Relaxed structures from a DFT study of these cases:
- MoCl5 adsorbed on a full inhibitor layer of ethanol (bound by EtOH + OH* → C2H5O* + H2O; 5.6 per nm²) on Cu2O(100) with 5.6 bridging OH per nm² (a model of copper's native oxide)
- the reaction [C2H5O]* + MoCl5 → Cl* + [C2H5O]MoCl4 at a full inhibitor layer of ethanol (bound by EtOH + OH* → C2H5O* + H2O; 5.6 per nm²) on Cu2O(100) with 5.6 bridging OH per nm² (a model of copper's native oxide)
- MoCl5 adsorbed on a full inhibitor layer of ethanol (bound by EtOH + OH* → C2H5O* + H2O; 5.6 per nm²), less one molecule per cell, on Cu2O(100) with 5.6 bridging OH per nm² (a model of copper's native oxide)
- the reaction [C2H5O]* + MoCl5 → Cl* + [C2H5O]MoCl4 at a full inhibitor layer of ethanol (bound by EtOH + OH* → C2H5O* + H2O; 5.6 per nm²), less one molecule per cell, on Cu2O(100) with 5.6 bridging OH per nm² (a model of copper's native oxide)
- the reaction O-H* + MoCl5 → O-MoCl4* + HCl at a full inhibitor layer of ethanol (bound by EtOH + OH* → C2H5O* + H2O; 5.6 per nm²), less one molecule per cell, on Cu2O(100) with 5.6 bridging OH per nm² (a model of copper's native oxide)

They can include metastable forms and reference structures, such as a clean host or a free molecule. Learned potentials proposed many of the starting structures, and made any amorphous part.

A slab (C14Cl4Cu64H43MoO40, net moment 1 μB), relaxed in r2SCAN+rVV10 with the first 56 atoms held:
166
Lattice="11.9648 0 0 0 11.9648 0 0 0 27.5" pbc="T T F"
H 2.984 0.804 6.008
H 8.967 0.816 6.012
H 5.975 3.802 6.002
H 11.955 3.81 6.005
H 2.991 6.791 6.003
H 8.97 6.787 6
H 5.982 9.79 6.003
H 11.963 9.783 6.015
O 5.976 2.989 6.521
O 11.957 2.994 6.521
O 2.989 5.976 6.522
O 8.971 5.975 6.521
O 5.98 8.975 6.521
O 11.962 8.967 6.53
O 2.984 11.954 6.526
O 8.966 11.963 6.525
Cu 1.565 0.014 7.71
Cu 4.402 0.014 7.711
Cu 7.549 0.019 7.711
Cu 10.384 0.017 7.71
Cu 1.411 3.013 7.706
Cu 4.558 3.011 7.706
Cu 7.394 3.013 7.707
Cu 10.54 3.014 7.707
Cu 1.57 6.001 7.706
Cu 4.406 5.999 7.708
Cu 7.552 5.999 7.706
Cu 10.388 6.001 7.708
Cu 1.416 8.988 7.714
Cu 4.563 8.997 7.706
Cu 7.397 8.995 7.708
Cu 10.542 8.988 7.713
O 5.975 0.001 8.656
O 2.984 2.989 8.651
O 8.967 2.991 8.653
O 5.98 5.982 8.652
O 11.962 5.983 8.652
O 2.992 8.972 8.655
O 8.968 8.971 8.656
O 11.957 11.963 8.655
Cu 2.983 1.487 9.713
Cu 5.978 1.505 9.71
Cu 8.969 1.488 9.714
Cu 11.959 1.503 9.708
Cu 2.985 4.491 9.708
Cu 5.98 4.481 9.716
Cu 8.97 4.493 9.71
Cu 11.96 4.482 9.714
Cu 2.989 7.469 9.715
Cu 5.978 7.486 9.708
Cu 8.969 7.469 9.718
Cu 11.961 7.485 9.71
Cu 2.986 10.476 9.71
Cu 5.977 10.463 9.717
Cu 8.969 10.476 9.71
Cu 11.958 10.46 9.715
O 0.026 2.99 10.79
O 5.968 2.989 10.799
O 2.963 5.975 10.786
O 8.998 5.98 10.792
O 5.961 8.971 10.779
O 11.955 8.971 10.782
O 3.013 11.961 10.787
O 8.929 11.963 10.796
Cu 10.44 0.027 11.849
Cu 10.485 3.014 11.839
Cu 7.487 5.957 11.842
Cu 10.453 8.988 11.833
Cu 1.536 0.028 11.872
Cu 4.456 0.025 11.917
Cu 7.448 0.009 11.896
Cu 1.503 3.003 11.889
Cu 4.482 2.991 11.886
Cu 7.482 3.005 11.851
Cu 4.439 5.929 11.882
Cu 1.502 5.951 11.902
Cu 10.468 5.982 11.906
Cu 1.465 8.922 11.867
Cu 4.482 8.905 11.856
Cu 7.447 9 11.852
O 0.008 0.036 12.876
O 8.995 3.046 12.903
O 5.972 5.916 12.886
O 2.978 8.85 12.896
O 8.957 9.027 12.886
O 5.949 0.016 12.974
O 2.993 2.99 12.956
O 0.011 5.969 12.97
Cu 9.001 1.456 13.84
Cu 8.854 7.412 13.762
Cu 6.089 7.486 13.822
Cu 11.803 10.411 13.777
Cu 2.85 1.384 13.897
Cu 6.234 1.544 13.942
Cu 11.809 1.578 13.86
Cu 6.22 4.426 13.917
Cu 11.786 4.43 13.947
Cu 9.011 4.613 13.893
Cu 2.927 7.3 13.872
Cu 11.886 7.561 13.877
Cu 2.957 10.392 13.875
Cu 5.968 10.391 13.879
Cu 9.028 10.575 13.874
Cu 3.021 4.522 13.983
O 8.96 0.039 15.034
O 6.408 2.998 15.035
O 11.49 2.97 15.019
O 8.795 6.06 15.033
O 6.029 8.916 14.965
O 11.663 9.019 14.98
O 2.817 11.822 14.982
O 2.948 5.965 15.136
H 7.988 9.015 15.654
H 1.652 9.131 15.703
H 10.896 0.162 15.81
H 4.888 5.605 15.815
H 10.728 6.292 15.764
H 8.236 3.483 15.896
C 4.005 6.19 16.107
C 9.69 6.387 16.111
H 4.278 7.248 16.069
C 6.961 9.011 16.055
C 0.625 9.189 16.078
C 9.85 0.117 16.158
Cl 3.362 2.457 16.245
C 7.293 2.983 16.163
H 1.433 4.419 16.264
H 7.526 1.942 16.394
C 11.917 2.87 16.397
H 9.538 7.444 16.356
H 0.657 2.043 16.494
H 6.894 6.918 16.541
H 6.792 9.972 16.543
H 0.484 10.198 16.483
H 9.877 9.977 16.589
Mo 3.44 0.043 16.719
H 9.641 1.061 16.67
H 0.622 7.154 16.773
C 0.586 4.14 16.889
H 11.837 4.962 16.897
H 11.028 2.627 16.99
C 6.787 7.884 17.041
Cl 5.703 0.259 17.067
H 9.648 4.484 17.134
H 6.435 4.699 17.143
C 9.667 10.92 17.102
C 0.42 8.157 17.156
Cl 3.661 9.703 17.219
C 9.454 5.538 17.335
C 6.639 3.646 17.35
C 3.566 5.826 17.503
H 5.812 7.946 17.522
H 8.65 10.897 17.496
H 5.697 3.149 17.579
H 3.367 4.76 17.596
H 11.368 8.195 17.552
H 8.432 5.644 17.69
H 2.674 6.388 17.782
H 7.556 7.957 17.816
H 0.956 3.997 17.907
H 10.363 11.016 17.938
H 1.118 8.359 17.971
H 10.129 5.858 18.133
H 7.292 3.587 18.224
H 4.362 6.088 18.205
Cl 1.809 0.282 18.309

A slab (C14Cu64H44O40), relaxed in r2SCAN+rVV10 with the first 56 atoms held:
162
Lattice="11.9648 0 0 0 11.9648 0 0 0 25" pbc="T T F"
H 2.984 0.804 6.008
H 8.967 0.816 6.012
H 5.975 3.802 6.002
H 11.955 3.81 6.005
H 2.991 6.791 6.003
H 8.97 6.787 6
H 5.982 9.79 6.003
H 11.963 9.783 6.015
O 5.976 2.989 6.521
O 11.957 2.994 6.521
O 2.989 5.976 6.522
O 8.971 5.975 6.521
O 5.98 8.975 6.521
O 11.962 8.967 6.53
O 2.984 11.954 6.526
O 8.966 11.963 6.525
Cu 1.565 0.014 7.71
Cu 4.402 0.014 7.711
Cu 7.549 0.019 7.712
Cu 10.384 0.017 7.71
Cu 1.411 3.013 7.706
Cu 4.558 3.011 7.706
Cu 7.394 3.013 7.707
Cu 10.54 3.014 7.707
Cu 1.57 6.001 7.707
Cu 4.406 5.999 7.708
Cu 7.552 5.999 7.706
Cu 10.388 6.001 7.708
Cu 1.416 8.988 7.714
Cu 4.563 8.997 7.707
Cu 7.397 8.995 7.708
Cu 10.542 8.988 7.713
O 5.975 0.001 8.656
O 2.984 2.989 8.651
O 8.967 2.991 8.653
O 5.98 5.982 8.652
O 11.962 5.983 8.652
O 2.992 8.972 8.655
O 8.968 8.971 8.656
O 11.957 11.963 8.655
Cu 2.983 1.487 9.713
Cu 5.978 1.505 9.71
Cu 8.969 1.488 9.714
Cu 11.959 1.503 9.708
Cu 2.985 4.491 9.708
Cu 5.98 4.481 9.716
Cu 8.97 4.493 9.71
Cu 11.96 4.482 9.714
Cu 2.989 7.469 9.715
Cu 5.978 7.486 9.708
Cu 8.969 7.469 9.718
Cu 11.961 7.485 9.71
Cu 2.986 10.476 9.71
Cu 5.977 10.463 9.717
Cu 8.969 10.476 9.71
Cu 11.958 10.46 9.715
O 6.007 2.991 10.791
O 11.927 2.992 10.787
O 2.998 5.978 10.793
O 8.949 5.975 10.797
O 0.028 8.971 10.79
O 5.944 8.969 10.79
O 2.982 11.961 10.785
O 8.976 11.962 10.786
Cu 1.465 2.988 11.844
Cu 4.502 2.98 11.842
Cu 10.487 8.958 11.841
Cu 4.479 11.938 11.847
Cu 1.499 0.018 11.865
Cu 10.453 0.02 11.878
Cu 7.469 2.963 11.908
Cu 10.46 2.977 11.895
Cu 1.497 6.003 11.859
Cu 4.47 5.972 11.903
Cu 7.466 5.959 11.891
Cu 10.441 5.995 11.877
Cu 7.443 8.947 11.85
Cu 1.489 8.98 11.908
Cu 4.481 8.962 11.902
Cu 7.493 11.939 11.865
O 0 0.059 12.92
O 2.985 2.969 12.873
O 11.958 6.044 12.919
O 8.969 8.932 12.869
O 5.981 11.92 12.902
O 8.97 2.927 12.97
O 5.972 5.964 12.97
O 2.99 8.977 12.975
Cu 3.024 1.403 13.84
Cu 5.883 1.548 13.808
Cu 0.04 4.446 13.832
Cu 2.933 4.576 13.772
Cu 8.942 7.354 13.814
Cu 11.871 10.416 13.799
Cu 8.98 10.529 13.788
Cu 8.98 1.361 13.926
Cu 0.053 1.613 13.895
Cu 5.923 4.378 13.902
Cu 8.974 4.516 13.884
Cu 2.917 7.406 13.914
Cu 6.068 7.537 13.921
Cu 11.95 7.612 13.891
Cu 6.017 10.36 13.871
Cu 3.042 10.556 13.902
O 5.762 2.927 15.041
O 2.795 5.94 15.025
O 8.906 5.957 15.035
O 11.762 9.052 15.045
O 3.018 0.019 15.077
O 0.039 3.051 15.053
O 6.048 8.971 15.095
O 8.874 11.875 15.062
H 3.855 0.039 15.559
H 2.03 3.145 15.672
H 10.891 6.112 15.651
H 8.053 9.103 15.663
H 4.734 5.93 15.79
H 10.79 0.05 15.877
H 7.682 2.996 15.851
H 1.684 8.96 15.929
C 1.013 3.135 16.099
C 3.694 5.812 16.131
C 9.878 6.037 16.082
C 7.047 9.066 16.115
C 6.649 2.774 16.156
C 0.652 9.243 16.18
C 9.765 11.747 16.175
H 10.045 3.926 16.445
H 0.664 10.311 16.428
H 1.065 1.034 16.543
H 6.627 1.723 16.466
H 3.597 4.793 16.523
H 7.147 6.962 16.537
H 9.783 10.692 16.479
H 0.87 4.095 16.612
H 9.694 6.965 16.634
H 6.9 10.017 16.642
H 3.524 7.84 16.83
H 9.313 1.706 17.03
H 6.304 4.719 17.021
C 9.798 4.838 16.997
C 0.871 1.978 17.059
H 0.151 7.375 17.127
C 6.956 7.898 17.07
C 3.375 6.823 17.205
C 9.304 0.653 17.321
C 6.234 3.666 17.304
H 8.798 4.744 17.422
C 0.15 8.442 17.359
H 11.833 1.957 17.487
H 2.341 6.715 17.533
H 5.968 7.854 17.529
H 8.288 0.384 17.619
H 5.207 3.452 17.603
H 11.097 8.739 17.618
H 10.514 4.943 17.818
H 1.596 2.073 17.873
H 7.703 8.002 17.862
H 4.029 6.674 18.067
H 9.962 0.529 18.184
H 6.886 3.496 18.164
H 0.793 8.606 18.228

A slab (C14Cl5Cu64H44MoO40, net moment 1 μB), relaxed in r2SCAN+rVV10 with the first 56 atoms held:
168
Lattice="11.9648 0 0 0 11.9648 0 0 0 27.5" pbc="T T F"
H 2.984 0.804 6.008
H 8.967 0.816 6.012
H 5.975 3.802 6.002
H 11.955 3.81 6.005
H 2.991 6.791 6.003
H 8.97 6.787 6
H 5.982 9.79 6.003
H 11.963 9.783 6.015
O 5.976 2.989 6.521
O 11.957 2.994 6.521
O 2.989 5.976 6.522
O 8.971 5.975 6.521
O 5.98 8.975 6.521
O 11.962 8.967 6.53
O 2.984 11.954 6.526
O 8.966 11.963 6.525
Cu 1.565 0.014 7.71
Cu 4.402 0.014 7.711
Cu 7.549 0.019 7.711
Cu 10.384 0.017 7.71
Cu 1.411 3.013 7.706
Cu 4.558 3.011 7.706
Cu 7.394 3.013 7.707
Cu 10.54 3.014 7.707
Cu 1.57 6.001 7.706
Cu 4.406 5.999 7.708
Cu 7.552 5.999 7.706
Cu 10.388 6.001 7.708
Cu 1.416 8.988 7.714
Cu 4.563 8.997 7.706
Cu 7.397 8.995 7.708
Cu 10.542 8.988 7.713
O 5.975 0.001 8.656
O 2.984 2.989 8.651
O 8.967 2.991 8.653
O 5.98 5.982 8.652
O 11.962 5.983 8.652
O 2.992 8.972 8.655
O 8.968 8.971 8.656
O 11.957 11.963 8.655
Cu 2.983 1.487 9.713
Cu 5.978 1.505 9.71
Cu 8.969 1.488 9.714
Cu 11.959 1.503 9.708
Cu 2.985 4.491 9.708
Cu 5.98 4.481 9.716
Cu 8.97 4.493 9.71
Cu 11.96 4.482 9.714
Cu 2.989 7.469 9.715
Cu 5.978 7.486 9.708
Cu 8.969 7.469 9.718
Cu 11.961 7.485 9.71
Cu 2.986 10.476 9.71
Cu 5.977 10.463 9.717
Cu 8.969 10.476 9.71
Cu 11.958 10.46 9.715
O 5.999 2.991 10.785
O 11.934 2.99 10.786
O 2.987 5.979 10.801
O 8.912 5.98 10.799
O 0.1 8.97 10.79
O 5.932 8.973 10.784
O 3.009 11.957 10.78
O 8.925 11.96 10.781
Cu 7.435 0.039 11.85
Cu 4.497 3.004 11.841
Cu 10.527 8.925 11.803
Cu 1.501 11.938 11.82
Cu 10.44 11.952 11.808
Cu 4.496 0.011 11.853
Cu 1.464 2.984 11.856
Cu 7.45 2.996 11.916
Cu 10.451 3.01 11.876
Cu 4.463 5.944 11.907
Cu 7.419 5.94 11.888
Cu 1.48 5.979 11.874
Cu 10.413 5.975 11.867
Cu 1.564 8.886 11.925
Cu 7.398 8.953 11.877
Cu 4.579 8.916 12.026
O 8.978 8.883 12.792
O 11.95 11.929 12.841
O 5.969 0.036 12.919
O 2.988 3.009 12.88
O 11.92 5.988 12.917
O 8.964 3.022 12.956
O 5.949 5.969 12.981
O 3.049 8.765 13.025
Cu 6.203 7.768 13.709
Cu 6.17 10.207 13.721
Cu 11.795 10.344 13.749
Cu 2.977 1.424 13.809
Cu 11.872 1.515 13.819
Cu 2.94 10.399 13.843
Cu 8.904 10.435 13.758
Cu 9.048 1.45 13.884
Cu 5.788 1.589 13.874
Cu 5.811 4.406 13.916
Cu 11.906 4.397 13.855
Cu 2.747 4.535 13.873
Cu 8.94 4.58 13.912
Cu 8.838 7.414 13.873
Cu 11.898 7.563 13.878
Cu 2.741 7.273 14.085
O 2.743 11.911 14.862
O 8.936 11.887 14.87
O 11.816 2.935 14.992
O 11.66 9.004 15.012
O 5.567 2.986 15.057
O 2.322 5.808 15.137
O 8.808 6.011 15.059
Cl 5.08 7.9 15.611
H 1.824 2.942 15.66
H 3.302 11.817 15.651
H 10.752 6.289 15.778
H 1.525 8.59 15.937
Cl 6.043 11.074 15.86
H 7.434 2.925 15.984
H 1.041 10.274 15.978
H 10.644 11.685 16.036
C 0.802 2.911 16.072
C 0.663 9.252 16.071
C 9.551 11.673 16.149
C 9.734 6.096 16.157
H 0.808 0.779 16.346
C 6.369 2.916 16.255
H 10.048 3.978 16.376
C 2.863 5.564 16.458
H 3.901 5.89 16.505
H 9.259 10.671 16.478
H 2.85 4.483 16.62
H 6.155 1.955 16.732
H 0.653 3.825 16.657
H 6.258 5.027 16.718
H 9.349 1.745 16.805
H 9.436 6.958 16.757
C 0.641 1.685 16.935
C 9.716 4.83 16.978
C 9.094 0.738 17.15
C 6.045 4.059 17.185
H 8.018 0.671 17.301
H 11.613 1.651 17.383
H 8.713 4.632 17.356
H 0.974 6.057 17.36
C 0.036 9.059 17.427
H 4.994 4.034 17.474
C 2.037 6.266 17.506
H 2.199 7.343 17.478
H 11.567 8.062 17.522
O 7.382 8.815 17.469
Cl 3.377 10.258 17.53
Mo 5.606 9.361 17.592
H 11.223 9.803 17.6
H 1.384 1.695 17.736
H 9.391 8.774 17.686
H 10.392 4.928 17.832
H 9.586 0.572 18.112
H 6.64 3.98 18.098
H 0.8 9.18 18.197
C 8.512 8.878 18.325
H 2.33 5.922 18.5
H 8.533 9.867 18.798
H 8.346 6.807 18.913
Cl 4.91 7.653 18.989
Cl 6.173 10.835 19.296
C 8.471 7.788 19.375
H 9.409 7.794 19.934
H 7.646 7.949 20.068

A slab (C12ClCu64H39O39), relaxed in r2SCAN+rVV10 with the first 56 atoms held:
155
Lattice="11.9648 0 0 0 11.9648 0 0 0 27.5" pbc="T T F"
H 2.984 0.804 6.008
H 8.967 0.816 6.012
H 5.975 3.802 6.002
H 11.955 3.81 6.005
H 2.991 6.791 6.003
H 8.97 6.787 6
H 5.982 9.79 6.003
H 11.963 9.783 6.015
O 5.976 2.989 6.521
O 11.957 2.994 6.521
O 2.989 5.976 6.522
O 8.971 5.975 6.521
O 5.98 8.975 6.521
O 11.962 8.967 6.53
O 2.984 11.954 6.526
O 8.966 11.963 6.525
Cu 1.565 0.014 7.71
Cu 4.402 0.014 7.711
Cu 7.549 0.019 7.711
Cu 10.384 0.017 7.71
Cu 1.411 3.013 7.706
Cu 4.558 3.011 7.706
Cu 7.394 3.013 7.707
Cu 10.54 3.014 7.707
Cu 1.57 6.001 7.706
Cu 4.406 5.999 7.708
Cu 7.552 5.999 7.706
Cu 10.388 6.001 7.708
Cu 1.416 8.988 7.714
Cu 4.563 8.997 7.706
Cu 7.397 8.995 7.708
Cu 10.542 8.988 7.713
O 5.975 0.001 8.656
O 2.984 2.989 8.651
O 8.967 2.991 8.653
O 5.98 5.982 8.652
O 11.962 5.983 8.652
O 2.992 8.972 8.655
O 8.968 8.971 8.656
O 11.957 11.963 8.655
Cu 2.983 1.487 9.713
Cu 5.978 1.505 9.71
Cu 8.969 1.488 9.714
Cu 11.959 1.503 9.708
Cu 2.985 4.491 9.708
Cu 5.98 4.481 9.716
Cu 8.97 4.493 9.71
Cu 11.96 4.482 9.714
Cu 2.989 7.469 9.715
Cu 5.978 7.486 9.708
Cu 8.969 7.469 9.718
Cu 11.961 7.485 9.71
Cu 2.986 10.476 9.71
Cu 5.977 10.463 9.717
Cu 8.969 10.476 9.71
Cu 11.958 10.46 9.715
O 6.011 2.991 10.79
O 11.931 2.992 10.787
O 2.986 5.978 10.792
O 8.94 5.976 10.796
O 0.016 8.971 10.79
O 5.951 8.969 10.79
O 2.995 11.961 10.785
O 8.97 11.962 10.785
Cu 1.47 2.987 11.843
Cu 4.506 2.981 11.842
Cu 10.479 8.951 11.843
Cu 4.494 11.934 11.847
Cu 1.507 0.016 11.859
Cu 10.452 0.016 11.871
Cu 7.473 2.961 11.909
Cu 10.464 2.981 11.895
Cu 1.484 5.998 11.86
Cu 4.459 5.962 11.899
Cu 7.45 5.954 11.882
Cu 10.424 5.99 11.886
Cu 7.43 8.938 11.873
Cu 1.491 8.976 11.889
Cu 4.506 8.953 11.924
Cu 7.488 11.935 11.864
O 0.003 0.054 12.906
O 2.99 2.974 12.874
O 11.943 6.032 12.921
O 8.964 8.918 12.877
O 5.988 11.882 12.913
O 8.977 2.937 12.972
O 5.96 5.971 12.961
O 2.989 8.966 12.959
Cu 3.044 1.406 13.836
Cu 5.906 1.527 13.793
Cu 0.055 4.446 13.847
Cu 2.921 4.578 13.779
Cu 8.885 7.355 13.838
Cu 6.057 7.627 13.832
Cu 6.037 10.257 13.831
Cu 11.917 10.422 13.802
Cu 8.953 10.498 13.81
Cu 8.999 1.369 13.925
Cu 0.065 1.603 13.89
Cu 5.954 4.374 13.879
Cu 8.932 4.522 13.895
Cu 2.912 7.398 13.905
Cu -0.001 7.592 13.897
Cu 3.02 10.55 13.882
O 5.791 2.918 15.011
O 0.066 3.039 15.05
O 2.811 5.945 15.033
O 8.812 5.956 15.049
O 11.816 9.047 15.029
O 8.882 11.871 15.043
O 3.03 0.009 15.058
Cl 6.076 8.953 15.545
H 3.86 0.006 15.553
H 2.056 3.13 15.677
H 4.792 5.939 15.689
H 10.766 6.269 15.698
H 7.708 2.929 15.834
H 1.746 9.015 15.904
H 10.793 11.925 15.88
C 6.665 2.763 16.139
C 1.038 3.11 16.101
C 3.774 5.823 16.09
C 9.765 6.07 16.114
C 0.699 9.214 16.175
C 9.754 11.708 16.17
H 10.126 3.964 16.36
H 1.079 1.001 16.508
H 6.593 1.724 16.479
H 3.699 4.805 16.487
H 0.643 10.263 16.489
H 9.716 10.657 16.477
H 0.89 4.06 16.628
H 9.483 6.942 16.713
H 3.593 7.851 16.785
H 6.402 4.747 16.937
H 9.384 1.691 17.012
C 0.894 1.937 17.042
C 9.807 4.821 16.962
H 0.344 7.26 17.005
C 3.526 6.835 17.181
C 9.322 0.641 17.306
C 6.284 3.708 17.254
C 0.255 8.308 17.299
H 8.829 4.613 17.395
H 11.858 1.914 17.476
H 8.294 0.416 17.595
H 5.248 3.545 17.557
H 2.541 6.69 17.624
H 11.181 8.511 17.564
H 10.525 4.947 17.777
H 1.624 2.013 17.851
H 4.281 6.73 17.965
H 6.924 3.537 18.123
H 9.966 0.488 18.175
H 0.878 8.471 18.181
